Relaxed surfaces of PtHg2 (P4/mmm)

Miller indices refer to the conventional cell with roughly a = 4.7 Å, c = 2.9 Å. A slab's termination, or an adsorbate's site, needn't be the most stable one. Unless it was free, the lattice is the bulk crystal's, which may come from another functional.

A (100) slab (12 Hg and 6 Pt atoms), relaxed in r2SCAN:
18
Lattice="2.9508 0 0 0 9.531 0 0 0 28.5165" pbc="T T F"
Hg 1.475 0 6.912
Pt 0 0 9.403
Hg 1.475 2.441 9.373
Hg 1.475 7.09 9.373
Pt 0 4.765 9.702
Hg 1.475 0 11.762
Hg 1.475 4.765 12.005
Pt 0 0 14.132
Hg 1.475 2.383 14.258
Hg 1.475 7.148 14.258
Pt 0 4.765 14.384
Hg 1.475 0 16.512
Hg 1.475 4.765 16.754
Pt 0 0 18.814
Hg 1.475 2.325 19.143
Pt 0 4.765 19.114
Hg 1.475 7.206 19.143
Hg 1.475 4.765 21.605

A (100) slab (6 Hg and 3 Pt atoms), relaxed in r2SCAN with the first 3 atoms held:
9
Lattice="2.9508 0 0 0 4.7655 0 0 0 26.1337" pbc="T T F"
Pt 0 0 11.875
Hg 1.475 2.383 11.875
Hg 1.475 0 14.258
Hg 1.475 2.383 6.937
Pt 0 0 7.199
Hg 1.475 0 9.499
Pt 0 0 16.622
Hg 1.475 2.383 16.67
Hg 1.475 0 19.164

A (111) slab (14 Hg and 7 Pt atoms), relaxed in r2SCAN:
21
Lattice="5.6051 0 0 1.5535 5.3855 0 0 0 27.5398" pbc="T T F"
Hg 2.779 0.131 6.938
Hg 0.896 2.634 6.938
Pt 7.152 5.38 7.299
Hg 4.831 1.6 9.334
Hg 2.877 4.199 9.334
Pt 5.657 4.256 9.3
Hg 3.296 0.363 11.551
Hg 1.262 3.067 11.551
Pt 4.077 3.067 11.559
Pt 2.498 1.879 13.77
Hg 5.301 1.879 13.77
Hg 3.275 4.572 13.77
Pt 0.919 0.691 15.981
Hg 3.734 0.692 15.989
Hg 1.7 3.396 15.989
Hg 5.77 2.158 18.206
Hg 3.673 4.946 18.206
Pt 6.498 4.889 18.24
Pt 5.003 3.764 20.241
Hg 4.1 1.125 20.602
Hg 2.217 3.628 20.602

A (211) slab (18 Hg and 9 Pt atoms), relaxed in r2SCAN with the first 12 atoms held:
27
Lattice="5.6051 0 0 2.4982 6.92 0 0 0 28.9055" pbc="T T F"
Pt 2.498 0.356 11.429
Hg 5.301 0.356 11.429
Hg 5.773 4.726 12.293
Pt 0.945 2.176 13.157
Hg 3.747 2.176 13.157
Hg 4.22 6.545 14.021
Hg 2.194 3.995 14.885
Pt 4.996 3.995 14.885
Hg 5.773 1.444 15.749
Pt 3.443 5.814 16.612
Hg 6.245 5.814 16.612
Hg 4.22 3.263 17.476
Hg 2.52 3.945 5.549
Hg 5.389 3.507 8.055
Pt 2.597 3.627 8.234
Hg 3.492 1.064 8.57
Hg 3.787 5.717 9.473
Pt 6.583 5.518 9.697
Hg 1.801 2.929 10.647
Hg 2.154 0.722 18.34
Pt 4.942 0.736 18.334
Hg 2.596 5.09 19.117
Pt 3.339 2.49 20.085
Hg 6.137 2.262 20.308
Hg 3.92 0.007 21.197
Pt 1.703 4.372 21.478
Hg 4.528 4.491 21.723

A (101) slab (24 Hg and 12 Pt atoms), relaxed in r2SCAN:
36
Lattice="5.6051 0 0 0 9.531 0 0 0 29.2729" pbc="T T F"
Hg 3.188 0 6.818
Pt 0.383 0 7.443
Hg 0.818 2.588 8.116
Hg 0.818 6.943 8.116
Hg 4.299 4.765 9.307
Hg 4.407 0 9.619
Pt 1.506 4.765 9.624
Pt 1.642 0 9.726
Hg 2.328 2.397 10.84
Hg 2.328 7.134 10.84
Pt 3.144 0 12.129
Hg 0.192 4.765 12.055
Pt 3.016 4.765 12.104
Hg 0.334 0 12.175
Hg 3.866 2.385 13.385
Hg 3.866 7.146 13.385
Hg 1.797 4.765 14.612
Pt 4.619 4.765 14.6
Hg 1.918 0 14.661
Pt 4.702 0 14.673
Hg 5.455 2.381 15.888
Hg 5.455 7.15 15.888
Pt 0.572 4.765 17.144
Hg 3.382 4.765 17.097
Pt 0.7 0 17.169
Hg 3.524 0 17.218
Hg 1.387 2.368 18.433
Hg 1.387 7.163 18.433
Pt 2.074 4.765 19.547
Pt 2.21 0 19.649
Hg 4.914 4.765 19.654
Hg 5.022 0 19.965
Hg 2.898 2.177 21.157
Hg 2.898 7.354 21.157
Pt 3.332 4.765 21.83
Hg 0.528 4.765 22.455
